Relaxed structures: AlN/Al0.875Ga0.125N on GaN(0001)

Each layer is strained to the substrate's lattice, and an alloy is one quasirandom cell.

A superlattice of the two layers (Al45Ga3N48), relaxed in r2SCAN:
96
Lattice="6.364 0 0 -3.182 5.5114 0 0 0 29.487" pbc="T T T"
N -0.001 1.837 0.629
N 3.183 1.837 0.629
N -1.591 4.592 0.63
N 1.591 4.593 0.686
Al 1.591 0.919 1.179
Al 4.773 0.925 1.19
Al -0.006 3.671 1.19
Al 3.188 3.671 1.19
N 1.591 0.919 3.085
N 4.773 0.922 3.091
N -0.003 3.672 3.091
N 3.185 3.672 3.091
Al 0.001 1.837 3.637
Al 3.181 1.837 3.637
Al -1.591 4.593 3.637
Al 1.591 4.593 3.629
N 0.001 1.837 5.538
N 3.181 1.836 5.538
N -1.591 4.594 5.538
N 1.591 4.593 5.533
Al 1.591 0.918 6.084
Al 4.773 0.918 6.082
Al 0 3.674 6.082
Al 3.182 3.674 6.082
N 1.591 0.918 7.985
N 4.773 0.918 7.983
N 0 3.674 7.983
N 3.182 3.674 7.983
Al 0 1.837 8.529
Al 3.182 1.837 8.529
Al -1.591 4.592 8.529
Al 1.591 4.593 8.529
N -0.001 1.837 10.43
N 3.183 1.837 10.43
N -1.591 4.592 10.431
N 1.591 4.593 10.43
Al 1.591 0.919 10.975
Al 4.773 0.918 10.978
Al 0 3.674 10.978
Al 3.182 3.674 10.978
N 1.591 0.919 12.874
N 4.773 0.918 12.879
N 0.001 3.674 12.879
N 3.181 3.674 12.879
Al 0.001 1.836 13.424
Al 3.181 1.836 13.424
Al -1.591 4.594 13.422
Al 1.591 4.593 13.428
N 0.002 1.835 15.325
N 3.18 1.835 15.325
N -1.591 4.595 15.321
N 1.591 4.593 15.332
Al 1.591 0.917 15.878
Al 4.773 0.922 15.875
Al -0.004 3.673 15.871
Al 3.186 3.673 15.871
N 1.591 0.916 17.787
N 4.773 0.959 17.777
N -0.038 3.655 17.77
N 3.22 3.655 17.77
Al 0.004 1.839 18.34
Al 3.178 1.839 18.34
Al -1.591 4.594 18.348
Ga 1.591 4.589 18.342
N 0.036 1.859 20.245
N 3.146 1.859 20.245
N -1.591 4.593 20.264
N 1.591 4.553 20.303
Al 1.591 0.918 20.819
Ga 4.773 0.926 20.831
Al -0.006 3.672 20.831
Al 3.188 3.672 20.831
N 1.591 0.919 22.727
N -0.003 3.672 22.738
N 3.185 3.672 22.738
N 4.773 0.921 22.795
Al 0.007 1.839 23.298
Al 3.175 1.839 23.298
Al -1.591 4.595 23.288
Al 1.591 4.586 23.295
N 0.006 1.837 25.197
N 3.176 1.837 25.197
N -1.591 4.596 25.19
N 1.591 4.589 25.2
Al 4.773 0.921 25.733
Al -0.003 3.673 25.741
Al 3.185 3.673 25.741
Al 1.591 0.918 25.752
N 4.773 0.96 27.636
N -0.036 3.654 27.64
N 3.218 3.654 27.64
N 1.591 0.918 27.661
Al 0 1.837 28.207
Al 3.182 1.837 28.207
Al -1.591 4.593 28.21
Ga 1.591 4.594 28.211
